Relaxed structures: amorphous SiO2/HfO2 with an oxide layer of 75% Te and 25% Nb

Each slab has the added oxide between SiO2 below and HfO2 above. Learned potentials melted, quenched and relaxed it. DFT then relaxed only its middle, for up to 12 steps.

A slab (Hf24Nb2O113Si24Te6), relaxed in r2SCAN:
169
Lattice="10.5 0 0 0 10.5 0 0 0 30" pbc="T T F"
O 8.393 4.509 5.138
O 8.244 7.063 5.128
O 7.973 9.884 5.213
O 0.347 5.81 5.349
O 7.394 2.097 5.48
O 5.726 4.216 5.613
O 3.001 4.612 5.642
Si 9.213 5.822 5.664
O 9.852 1.128 5.816
Si 7.237 3.66 5.917
Si 8.248 0.815 5.989
Si 8.273 8.459 5.969
O 0.649 3.451 6.06
O 4.195 2.248 6.249
Si 1.443 4.853 6.152
Si 4.308 3.884 6.336
O 9.821 8.393 6.406
Si 0.405 1.994 6.696
O 1.873 1.411 6.947
O 1.326 9.439 7.216
Si 3.43 1.327 7.337
O 9.158 5.789 7.291
O 7.431 8.527 7.385
O 3.8 10.243 7.441
O 7.784 0.582 7.542
O 7.485 3.846 7.529
O 1.698 5.361 7.683
Si 0.031 8.687 7.809
O 4.382 4.26 7.94
O 3.086 7.684 8.004
O 10.147 2.132 8.092
Si 2.68 9.255 8.064
Si 8.338 4.94 8.387
Si 7.905 9.722 8.423
Si 1.965 6.646 8.622
O 0.535 7.417 8.679
O 3.798 1.893 8.809
O 9.495 9.501 8.753
O 7.368 5.977 9.208
Si 4.345 3.331 9.282
O 9.041 4.087 9.519
Si 9.951 2.76 9.559
O 2.435 9.565 9.662
O 6.959 9.78 9.664
O 5.808 3.304 9.949
O 2.442 6.291 10.149
O 0.71 3.468 10.274
O 9.336 1.535 10.394
O 3.244 3.662 10.432
O 5.022 6.277 10.537
Si 6.634 6.216 10.634
O 1.857 1.31 10.709
Si 1.971 2.87 11.036
Si 2.107 10.277 11.079
O 7.258 7.649 11.232
Si 7.053 9.293 11.184
Si 3.585 6.355 11.349
Si 6.299 3.432 11.507
O 6.964 4.947 11.623
O 5.587 9.581 11.694
Si 8.639 1.33 11.837
O 0.819 9.599 11.847
O 7.364 2.298 11.877
O 8.157 10.251 11.919
O 3.571 7.834 12.031
O 3.24 10.314 12.244
O 5.026 3.139 12.419
O 3.428 5.301 12.567
Si 4.326 9.16 12.595
O 1.887 3.021 12.691
Te 9.562 6.395 12.655
O 9.677 1.835 12.973
O 10.007 4.646 13.008
O 0.684 7.257 13.344
Te 0.98 9.106 13.735
Nb 3.806 3.733 13.801
Te 0.409 2.905 14.06
O 5.902 6.695 14.143
O 8.511 6.885 14.088
O 4.87 9.075 14.095
Te 6.807 8.345 14.29
O 9.809 9.633 14.25
O 3.981 1.909 14.527
O 0.954 1.191 14.697
O 5.197 4.39 14.807
O 2.433 4.014 15.186
Si 5.508 5.85 15.492
Nb 9.968 0.413 16.067
O 6.802 8.378 16.102
O 4.125 6.282 16.184
O 8.127 0.23 16.276
Te 3.564 1.258 16.29
O 5.021 0.171 16.573
O 6.653 5.731 16.587
O 0.312 9.611 16.847
Hf 2.94 4.914 17.044
O 10.332 1.942 17.125
O 4.18 2.792 17.216
O 1.491 6.145 17.274
Hf 6.736 9.904 17.528
O 4.543 4.962 18.545
Hf 6.266 6.217 18.475
O 6.497 1.144 18.626
O 5.752 8.242 18.571
O 2.021 1.448 18.783
O 10.053 4.499 18.836
Te 1.862 9.319 18.931
Hf 0.359 2.635 18.988
Hf 5.603 2.911 18.966
O 7.007 4.311 18.985
O 2.12 4.367 18.987
O 8.038 9.569 18.988
Hf 0.893 6.062 19.211
O 0.298 8.088 19.239
O 8.046 6.528 19.258
O 2.968 7.827 19.271
O 9.045 2.293 19.829
O 3.724 10.198 19.811
O 3.97 2.925 20.227
Hf 8.636 4.574 20.261
Hf 8.945 8.074 20.3
Hf 4.752 8.501 20.301
Hf 7.665 0.783 20.392
Hf 3.621 4.989 20.435
Hf 2.779 1.34 20.615
O 5.208 6.402 20.552
O 1.382 10.079 20.667
O 6.421 2.586 20.752
O 10.005 6.089 20.771
O 1.151 2.528 20.942
O 2.125 6.239 20.918
O 6.117 9.756 21.09
O 9.049 9.964 21.113
O 7.689 7.242 21.794
O 9.363 3.988 22.142
O 10.091 8.108 22.105
O 4.344 4.542 22.34
O 6.975 1.161 22.449
Hf 0.269 10.072 22.414
O 4.361 1.163 22.5
O 9.682 1.265 22.478
O 6.872 4.608 22.459
O 4.411 8.012 22.464
O 1.59 4.635 22.683
Hf 0.92 6.631 22.666
Hf 5.851 2.889 22.836
Hf 0.519 2.833 22.943
Hf 5.957 6.423 22.866
O 1.662 0.976 23.008
O 1.683 8.58 23.213
Hf 5.758 10.102 23.179
Hf 8.533 7.844 23.537
O 6.557 8.371 23.668
Hf 8.444 4.536 23.861
O 9.836 6.268 23.873
Hf 8.312 1.222 24.014
Hf 3.138 4.638 23.985
O 9.272 9.743 23.976
Hf 3.237 1.359 24.147
Hf 3.378 7.985 24.122
O 7.205 2.975 24.344
O 4.484 2.959 24.376
O 7.406 6.21 24.363
O 4.563 6.25 24.385
O 2.108 6.394 24.427
O 9.681 2.892 24.495
O 2.007 2.968 24.548
O 3.939 9.94 24.571
O 6.695 0.279 24.754

A slab (Hf24Nb2O113Si24Te6), relaxed in r2SCAN:
169
Lattice="10.5 0 0 0 10.5 0 0 0 30" pbc="T T F"
O 4.413 2.258 5.212
O 3.94 5.146 5.262
O 2.058 3.404 5.401
O 4.41 7.723 5.516
O 5.436 10.142 5.604
O 2.868 0.084 5.673
Si 3.628 3.621 5.746
O 1.858 6.798 5.671
O 9.622 7.086 5.72
O 0.536 1.276 5.91
O 7.02 7.79 5.878
Si 4.308 0.776 5.961
Si 3.434 6.524 5.998
O 0.703 9.109 6.091
O 10.113 3.799 6.242
Si 5.616 8.594 6.167
Si 0.883 2.815 6.33
Si 0.564 7.515 6.348
O 7.891 5.193 6.351
Si 1.424 10.497 6.409
Si 8.194 6.815 6.472
Si 8.693 3.921 7.015
O 8.135 2.381 7.063
O 3.928 3.719 7.335
O 4.317 1.161 7.553
O 3.536 6.479 7.608
O 1.507 2.741 7.846
O 5.439 8.671 7.784
O 0.491 7.145 7.944
O 1.609 0.13 8.031
O 6.822 0.281 8.081
O 8.406 7.182 8.052
Si 7.302 1.797 8.347
Si 4.563 2.6 8.29
O 6.127 2.892 8.387
O 8.848 4.271 8.576
Si 1.221 1.483 8.834
Si 6.03 9.64 8.934
O 10.132 1.519 9.021
Si 9.74 7.282 8.991
Si 3.658 6.552 9.187
O 5.229 6.565 9.67
O 9.852 8.74 9.699
O 4.074 2.675 9.798
O 2.777 7.781 9.84
O 7.817 1.707 9.896
O 3.023 5.228 9.887
O 7.079 8.927 9.937
O 4.818 10.145 9.909
Si 8.822 4.689 10.136
O 9.689 6.095 10.131
O 1.849 1.592 10.322
Si 9.346 1.794 10.397
O 7.291 5.006 10.591
O 9.489 3.362 10.903
Si 3.162 2.243 11.038
Si 6.033 5.962 10.975
Si 9.965 9.34 11.207
O 9.819 0.504 11.327
Si 2.373 7.984 11.412
Si 3.269 5.111 11.49
Si 4.571 10.148 11.532
Si 7.093 8.705 11.55
O 0.914 8.713 11.71
O 4.87 5.183 11.815
O 3.941 1.109 11.894
O 2.793 3.595 11.9
O 6.583 7.205 11.854
O 8.642 8.855 12.033
O 3.501 9.004 11.999
O 2.518 6.471 12.105
O 6.038 9.799 12.177
O 8.699 4.729 13.438
Te 8.677 1.447 14.471
O 4.002 0.162 14.698
O 8.927 10.127 14.782
O 8.844 7.298 14.944
O 6.852 1.55 14.992
O 6.525 5.817 14.974
Te 8.429 5.389 15.086
O 6.354 9.239 15.244
Te 2.698 9.564 15.436
O 1.572 2.868 15.875
O 1.354 0.234 15.973
O 9.427 2.056 16.038
Te 5.76 0.278 16.09
Te 1.682 4.699 16.058
Nb 8.33 8.747 16.091
Te 5.794 6.224 16.751
O 3.231 4.682 17.128
O 0.161 4.903 17.131
O 9.796 8.974 17.131
O 3.623 9.439 17.053
Hf 0.595 1.62 17.231
O 7.207 7.429 17.172
O 6.751 4.691 17.315
O 7.258 10.188 17.354
O 9.641 0.932 18.619
O 1.291 2.943 18.645
O 1.694 0.426 18.757
O 8.589 3.294 18.901
O 5.137 5.764 18.901
O 1.667 8.374 18.888
O 5.079 8.392 18.933
O 5.072 0.438 18.987
O 5.26 3.289 19.017
O 8.605 5.748 19.079
Hf 10.456 9.514 19.142
Hf 3.468 4.442 19.179
Hf 10.346 4.499 19.23
O 1.682 5.518 19.178
Hf 3.366 9.561 19.188
Nb 6.979 4.335 19.311
O 8.577 8.794 19.305
Hf 6.702 9.538 19.269
Hf 1.586 1.714 20.418
Hf 5.132 1.793 20.432
Hf 8.795 1.761 20.37
O 3.283 2.864 20.467
Hf 1.649 7.019 20.5
Hf 5.082 7.029 20.508
Hf 8.645 7.134 20.534
O 6.976 2.863 20.663
O 10.401 2.951 20.72
O 10.45 8.132 20.706
O 3.372 8.155 20.741
O 7.01 0.376 20.777
O 6.797 8.069 20.794
O 10.432 0.318 20.901
O 3.313 0.358 20.875
O 6.813 5.502 20.878
O 3.501 5.583 20.92
O 10.369 5.652 20.943
O 1.649 1.484 22.573
O 5.15 1.482 22.571
O 8.651 1.482 22.571
O 1.649 6.735 22.581
O 5.149 6.733 22.576
O 8.654 6.732 22.579
O 1.651 4.209 22.773
O 5.15 4.208 22.772
O 8.653 4.207 22.771
O 1.652 9.457 22.77
O 5.152 9.456 22.768
O 8.655 9.456 22.771
Hf 3.402 0.072 23.056
Hf 6.904 0.07 23.055
Hf 10.403 0.072 23.058
Hf 3.401 5.323 23.064
Hf 6.902 5.321 23.062
Hf 10.402 5.323 23.065
Hf 1.65 2.735 24.159
Hf 5.151 2.733 24.157
Hf 8.652 2.733 24.157
Hf 1.652 7.988 24.163
Hf 5.152 7.986 24.16
Hf 8.654 7.985 24.162
O 3.403 1.441 24.527
O 6.901 1.441 24.525
O 10.399 1.44 24.53
O 3.407 6.692 24.536
O 6.899 6.693 24.53
O 10.4 6.69 24.539
O 3.4 3.881 24.587
O 6.901 3.881 24.585
O 10.402 3.88 24.587
O 3.401 9.134 24.583
O 6.903 9.133 24.582
O 10.404 9.132 24.587

A slab (Hf24Nb2O113Si24Te6), relaxed in r2SCAN:
169
Lattice="10.5 0 0 0 10.5 0 0 0 30" pbc="T T F"
O 0.461 9.756 5.187
O 0.655 1.933 5.292
O 9.621 7.134 5.382
O 3.019 0.403 5.62
O 9.746 4.379 5.686
Si 1.363 0.512 5.796
Si 9.87 8.713 5.88
O 8.379 9.39 5.87
Si 10.28 2.947 6.277
Si 9.252 5.818 6.33
O 5.738 10.232 6.299
O 7.651 5.815 6.735
O 3.642 8.702 6.738
Si 4.124 10.233 6.677
O 8.962 2.128 6.815
O 4.944 6.432 6.813
Si 7.14 9.61 6.927
O 2.16 6.698 7.276
O 0.056 8.493 7.333
O 1.25 0.537 7.412
Si 3.674 7.267 7.448
Si 6.43 6.566 7.528
O 0.745 3.134 7.592
O 6.796 8.162 7.591
O 10.139 5.967 7.686
Si 0.728 7.141 7.929
O 7.773 0.113 8.041
O 4.055 0.388 8.17
Si 8.644 1.46 8.267
Si 0.999 1.764 8.449
O 6.143 5.999 9.049
O 3.961 7.389 9.043
O 10.048 1.357 9.101
O 7.701 2.453 9.162
O 2.252 1.789 9.446
Si 3.131 0.392 9.507
O 1.034 7.042 9.522
O 1.955 9.774 9.712
Si 4.872 6.431 9.963
O 4.164 4.999 10.202
O 8.568 4.643 10.327
Si 7.723 3.265 10.565
O 9.979 9.279 10.641
O 4.132 0.145 10.753
O 8.113 7.433 10.88
Si 1.038 9.523 11.028
O 6.272 3.758 11.058
Si 1.147 6.726 11.106
O 3.982 2.559 11.264
Si 4.709 3.967 11.315
Si 8.693 5.938 11.303
O 5.159 7.206 11.352
Si 8.715 8.813 11.534
O 10.238 6.175 11.61
O 8.254 2.232 11.733
O 2.153 5.624 11.722
O 7.741 10.084 11.712
O 1.544 8.162 11.761
Si 4.406 1.17 11.976
O 1.13 0.235 12.1
Si 7.517 0.997 12.501
O 5.931 1.243 12.473
O 7.985 5.448 12.646
O 4.34 4.589 12.773
Si 4.952 7.52 12.941
O 9.184 8.391 13.042
Si 3.017 5.481 13.089
O 3.478 0.935 13.249
O 4.999 9.082 13.339
O 3.538 6.954 13.477
O 6.113 6.814 13.779
Nb 1.697 0.422 13.94
Si 7.333 5.821 14.046
O 7.963 0.871 14.082
O 2.21 4.87 14.343
O 6.835 4.42 14.687
O 9.846 4.421 14.686
O 10.429 10.401 14.676
O 0.43 7.187 14.783
O 1.737 1.978 14.936
Te 9.389 8.221 14.9
O 2.673 9.636 14.887
O 8.303 6.664 15.036
Te 4.628 9.746 15.192
Nb 0.676 5.205 15.437
Te 9.093 1.308 15.614
O 4.579 8.269 16.219
O 7.555 2.424 16.512
Te 6.459 3.939 16.496
O 8.395 0.053 16.823
Te 2.464 2.081 16.878
O 3.872 0.75 16.996
O 0.804 4.075 16.982
O 1.036 0.911 17.203
O 7.586 5.224 17.178
O 1.018 6.491 17.18
Te 1.862 8.207 17.414
O 0.304 8.857 18.354
Hf 7.692 0.404 18.834
O 9.348 4.025 18.839
Hf 0.562 5.132 18.78
O 2.897 7.234 18.761
O 6.035 9.647 18.771
O 6.053 1.648 18.86
O 5.896 4.301 18.922
O 2.649 9.706 18.911
O 2.578 1.785 19.001
O 2.632 4.571 18.992
O 9.524 6.539 19.005
O 9.572 1.239 19.072
O 6.06 6.812 19.076
Hf 4.409 0.324 19.17
Hf 0.9 0.357 19.263
Hf 7.773 5.464 19.252
Hf 4.339 5.583 19.424
O 8.166 9.286 20.007
Hf 9.48 2.806 20.45
Hf 9.775 7.992 20.399
Hf 6.245 8.287 20.361
Hf 6.038 2.916 20.482
Hf 2.535 3.126 20.539
O 0.704 4.035 20.541
Hf 2.617 8.299 20.554
O 7.754 4.069 20.744
O 4.427 9.35 20.656
O 0.814 9.401 20.745
O 7.731 1.504 20.827
O 0.977 6.824 20.814
O 0.878 1.586 20.927
O 4.343 1.556 20.865
O 4.325 4.136 20.859
O 7.871 6.887 20.921
O 4.223 6.832 20.962
O 2.589 2.709 22.577
O 6.09 2.71 22.577
O 9.591 2.708 22.579
O 2.592 7.959 22.575
O 6.094 7.96 22.574
O 9.594 7.96 22.573
O 2.591 0.182 22.77
O 6.093 0.184 22.771
O 9.591 0.181 22.773
O 2.592 5.432 22.772
O 6.089 5.432 22.772
O 9.588 5.432 22.774
Hf 0.841 1.296 23.061
Hf 4.342 1.297 23.059
Hf 7.843 1.297 23.062
Hf 0.84 6.546 23.057
Hf 4.341 6.547 23.058
Hf 7.839 6.546 23.059
Hf 2.59 3.959 24.162
Hf 6.088 3.96 24.162
Hf 9.59 3.96 24.163
Hf 2.591 9.21 24.159
Hf 6.092 9.211 24.159
Hf 9.591 9.207 24.16
O 0.841 2.664 24.534
O 4.34 2.663 24.532
O 7.842 2.665 24.534
O 0.84 7.914 24.528
O 4.343 7.916 24.529
O 7.841 7.915 24.53
O 0.84 5.106 24.585
O 4.34 5.106 24.586
O 7.837 5.106 24.588
O 0.842 10.355 24.587
O 4.34 10.356 24.584
O 7.84 10.357 24.588

A slab (Hf24Nb2O113Si24Te6), relaxed in r2SCAN:
169
Lattice="10.5 0 0 0 10.5 0 0 0 30" pbc="T T F"
O 3.448 8.718 5.138
O 0.634 7.739 5.293
O 6.03 9.548 5.268
O 8.596 8.468 5.626
O 4.009 0.845 5.734
Si 4.506 9.771 5.849
O 7.993 0.663 5.899
Si 2.166 7.961 5.864
O 9.42 3.087 6.018
Si 7.485 9.611 6.041
O 9.349 5.873 6.109
O 2.666 6.396 6.09
O 3.148 3.468 6.202
Si 9.773 7.464 6.182
O 10.472 0.589 6.284
Si 9.185 1.55 6.577
Si 3.411 1.947 6.797
Si 9.834 4.478 6.823
Si 2.521 4.906 6.798
O 0.948 4.583 6.972
O 1.863 9.152 6.978
Si 1.078 0.036 7.339
O 4.611 9.432 7.447
O 2.069 1.305 7.455
O 7.209 9.273 7.603
O 10.144 7.732 7.759
O 4.399 2.02 8.094
O 8.902 1.745 8.178
O 3.348 5.159 8.155
O 9.188 4.302 8.312
Si 5.838 8.989 8.401
O 0.243 10.16 8.679
O 5.655 7.423 8.79
Si 10.173 8.667 9.101
Si 9.088 2.958 9.226
Si 4.231 2.151 9.716
Si 3.004 4.894 9.717
O 8.657 8.644 9.686
O 6.225 9.831 9.756
O 3.15 3.323 10.015
O 10.442 3.074 10.128
O 3.623 0.739 10.225
O 7.849 3.013 10.207
O 1.484 5.279 10.184
Si 5.542 6.615 10.191
O 6.942 5.806 10.286
O 0.618 8.078 10.293
O 4.185 5.753 10.419
Si 7.716 9.73 10.43
O 8.611 0.504 10.747
O 5.475 2.504 10.685
Si 0.301 4.436 10.957
O 9.415 5.268 11.281
Si 6.882 2.738 11.48
O 5.478 7.626 11.454
Si 7.818 5.449 11.613
O 2.444 9.393 11.636
Si 3.04 0.384 11.678
Si 0.989 8.656 11.777
O 7.434 9.227 11.998
O 1.97 1.494 12.088
O 7.063 4.173 12.276
O 0.952 3.967 12.36
O 10.374 9.614 12.35
O 7.206 1.634 12.597
Si 6.576 7.962 12.608
O 7.618 6.688 12.684
O 4.293 0.402 12.754
Hf 8.863 0.422 12.774
O 1.343 7.448 12.881
Si 1.105 2.492 13.021
O 10.168 1.823 13.288
Te 3.09 7.197 13.7
O 5.756 8.334 13.926
O 4.231 5.242 14.256
O 1.916 2.721 14.401
O 8.587 9.581 14.412
O 3.207 8.974 14.466
Te 4.647 10.238 14.484
O 8.521 3.98 15.31
Te 4.28 3.861 15.432
O 2.375 6.783 15.395
O 3.415 0.735 15.539
O 8.484 1.291 15.641
Te 8.944 5.809 15.574
Nb 9.232 9.988 16.045
O 0.518 10.479 16.033
Hf 1.58 1.712 16.081
O 0.156 5.481 16.165
Si 8.861 2.703 16.341
O 10.436 2.686 16.639
O 2.704 4.137 16.613
O 9.389 8.03 16.634
O 5.486 4.6 16.692
Hf 1.851 6.036 17.109
O 8.149 5.81 17.386
O 7.879 2.967 17.61
O 8.406 10.31 17.844
O 2.481 1.74 17.858
O 2.906 7.883 17.965
Te 3.361 9.743 18.243
Hf 6.591 4.239 18.348
Te 8.983 7.34 18.507
O 0.282 6.626 18.594
O 3.199 5.444 18.676
Hf 2.993 3.312 18.936
O 5.074 2.932 18.97
O 4.871 8.963 19.212
O 9.948 1.878 19.302
O 5.826 6.002 19.378
O 10.185 9.214 19.415
Nb 9.07 0.303 19.53
O 1.207 4.158 19.604
Hf 3.883 6.988 19.7
O 2.395 9.892 19.802
O 8.804 5.865 19.988
O 7.123 3.866 20.38
O 7.426 0.357 20.465
O 2.591 2.23 20.536
Hf 0.325 5.728 20.646
O 2.086 7.176 20.648
Hf 0.677 2.426 20.856
Hf 5.697 2.511 20.918
O 7.411 7.902 20.902
Hf 6.915 5.985 21.041
Hf 0.957 8.988 20.978
Hf 6.045 9.346 20.968
O 10.37 0.435 21.346
O 4.981 0.571 21.404
O 4.886 7.53 21.411
O 4.693 4.041 21.474
O 10.11 4.037 21.501
O 10.187 7.547 21.467
O 0.832 5.791 23.048
O 0.83 2.303 23.053
O 6.079 2.293 23.054
O 6.081 5.795 23.051
O 0.832 9.294 23.052
O 6.082 9.289 23.053
O 3.554 2.292 23.247
O 8.802 2.297 23.244
O 3.556 5.792 23.244
O 8.805 5.795 23.241
O 3.556 9.291 23.244
O 8.807 9.297 23.246
Hf 4.671 0.542 23.537
Hf 9.92 0.548 23.537
Hf 4.671 4.043 23.536
Hf 9.923 4.046 23.534
Hf 4.674 7.542 23.537
Hf 9.923 7.543 23.532
Hf 2.086 2.294 24.635
Hf 7.336 2.294 24.637
Hf 2.087 5.791 24.632
Hf 7.339 5.792 24.634
Hf 2.087 9.291 24.634
Hf 7.337 9.292 24.636
O 0.793 0.549 25.006
O 6.043 0.543 25.007
O 0.794 4.049 25.01
O 6.046 4.046 25.007
O 0.795 7.543 25.004
O 6.046 7.544 25.01
O 3.233 0.54 25.059
O 8.484 0.545 25.062
O 3.236 4.042 25.06
O 8.487 4.044 25.06
O 3.236 7.541 25.061
O 8.487 7.542 25.056

A slab (Hf24Nb2O113Si24Te6), relaxed in r2SCAN:
169
Lattice="10.5 0 0 0 10.5 0 0 0 30" pbc="T T F"
O 0.962 0.732 5.307
O 6.463 9.793 5.254
O 8.982 10.395 5.315
O 3.79 0.089 5.535
O 8.366 7.775 5.492
O 9.45 2.54 5.556
O 7.145 3.904 5.635
Si 7.912 9.303 5.833
Si 9.97 1.032 5.915
O 9.337 5.275 5.865
O 4.889 5.607 5.938
O 4.597 8.189 5.982
Si 5.062 9.721 6.092
Si 2.286 0.317 6.171
O 4.737 3.018 6.178
Si 8.681 3.822 6.202
Si 5.747 4.28 6.369
Si 9.066 6.73 6.546
Si 4.341 6.861 6.843
O 0.046 7.358 6.877
O 1.889 9.407 6.883
O 2.49 1.681 7.045
O 2.732 6.909 7.188
Si 3.699 2.698 7.367
Si 1.471 7.931 7.44
O 9.979 0.842 7.531
O 7.829 9.237 7.466
O 5.452 10.163 7.631
O 8.748 3.639 7.822
O 8.011 6.479 7.806
O 3.157 4.156 7.908
O 6.177 4.528 7.92
O 5.326 6.929 8.152
O 0.675 4.201 8.547
Si 6.609 5.971 8.527
Si 6.807 9.943 8.521
O 4.516 2.015 8.586
O 7.609 0.815 8.907
Si 9.245 0.758 8.965
O 1.193 8.194 9.025
Si 9.759 3.596 9.071
Si 2.156 4.266 9.161
O 9.633 9.833 9.612
O 9.776 2.099 9.715
O 6.626 9.056 9.831
O 2.376 5.615 10.02
Si 4.005 2.301 10.138
O 2.5 2.946 10.059
O 6.79 5.951 10.117
Si 0.022 8.57 10.082
O 9.303 4.586 10.23
O 9.669 7.211 10.374
O 3.926 0.974 11.038
O 4.922 3.359 10.978
Si 9.669 5.809 11.203
Si 6.373 9.102 11.423
O 0.609 9.063 11.482
Si 2.168 5.859 11.622
O 4.778 9.133 11.637
Si 6.948 6.181 11.713
O 0.594 5.554 11.939
O 2.497 7.363 12.089
O 6.883 7.744 12.089
O 7.069 10.418 12.087
O 8.426 5.757 12.239
Si 4.009 10.405 12.243
Si 4.659 4.199 12.361
O 3.172 4.845 12.363
O 5.784 5.362 12.456
Si 1.641 8.651 12.636
O 2.598 9.949 12.804
O 4.843 0.41 13.565
Te 6.63 1.117 13.586
O 4.775 3.249 13.659
O 0.961 8.336 14.026
O 7.586 0.132 14.814
O 0.213 0.435 15.021
O 3.144 5.002 15.291
O 2.618 1.975 15.369
Te 0.73 2.159 15.454
Nb 4.606 3.716 15.592
O 5.722 1.603 15.758
O 6.011 4.673 15.79
Te 3.328 6.823 15.883
O 9.132 8.326 15.877
Hf 0.657 9.072 15.859
O 2.342 9.93 16.427
O 1.619 7.217 16.478
Hf 3.646 0.79 16.769
Te 7.182 0.84 16.901
Te 8.062 7.255 16.888
O 8.35 2.278 17.041
O 4.942 9.706 17.163
O 0.587 2.121 17.322
O 4.199 2.84 17.267
O 9.355 6.038 17.329
O 4.228 6.166 17.357
O 10.331 9.814 17.64
O 6.198 1.326 18.653
O 3.239 1.005 18.813
Hf 9.717 2.62 18.794
O 8.312 8.044 18.762
O 0.497 4.279 18.954
O 5.762 7.718 18.995
O 8.496 4.237 19.108
O 5.762 4.367 19.066
O 3.204 7.834 19.07
Te 4.627 9.27 19.055
O 8.862 0.72 19.256
Hf 4.601 2.722 19.297
O 3.238 4.321 19.279
O 0.312 7.693 19.297
Nb 9.816 9.415 19.317
Hf 9.88 5.859 19.364
Hf 4.512 5.982 19.392
O 0.776 2.217 20.277
O 0.806 9.788 20.447
Hf 2.175 0.785 20.6
Hf 7.273 0.93 20.575
Hf 1.781 4.099 20.564
Hf 7.155 4.28 20.597
Hf 1.917 7.747 20.634
Hf 7.152 7.812 20.616
O 6.191 9.653 20.604
O 5.997 2.525 20.84
O 6.06 6.083 20.846
O 0.851 5.894 20.854
O 8.55 2.574 21.037
O 8.585 6.134 20.952
O 8.649 9.365 21.036
O 3.304 2.495 21.05
O 3.344 6.204 21.07
O 3.213 9.516 21.113
O 2.154 0.795 22.715
O 7.407 0.801 22.701
O 2.154 4.285 22.722
O 7.407 4.297 22.701
O 2.157 7.783 22.714
O 7.409 7.795 22.698
O 4.677 0.797 22.898
O 9.932 0.797 22.91
O 4.679 4.295 22.904
O 9.932 4.295 22.913
O 4.681 7.793 22.895
O 9.935 7.798 22.905
Hf 3.559 2.545 23.201
Hf 8.816 2.547 23.193
Hf 3.562 6.043 23.2
Hf 8.818 6.047 23.189
Hf 3.564 9.543 23.192
Hf 8.819 9.547 23.19
Hf 0.899 0.793 24.302
Hf 6.148 0.797 24.284
Hf 0.897 4.292 24.306
Hf 6.151 4.297 24.286
Hf 0.899 7.792 24.299
Hf 6.15 7.796 24.281
O 2.191 2.537 24.679
O 4.999 2.547 24.72
O 10.247 2.544 24.73
O 7.438 2.551 24.658
O 2.19 6.041 24.674
O 10.247 6.047 24.726
O 5 6.05 24.72
O 7.439 6.051 24.653
O 2.191 9.538 24.663
O 4.999 9.547 24.713
O 7.438 9.547 24.651
O 10.248 9.545 24.727
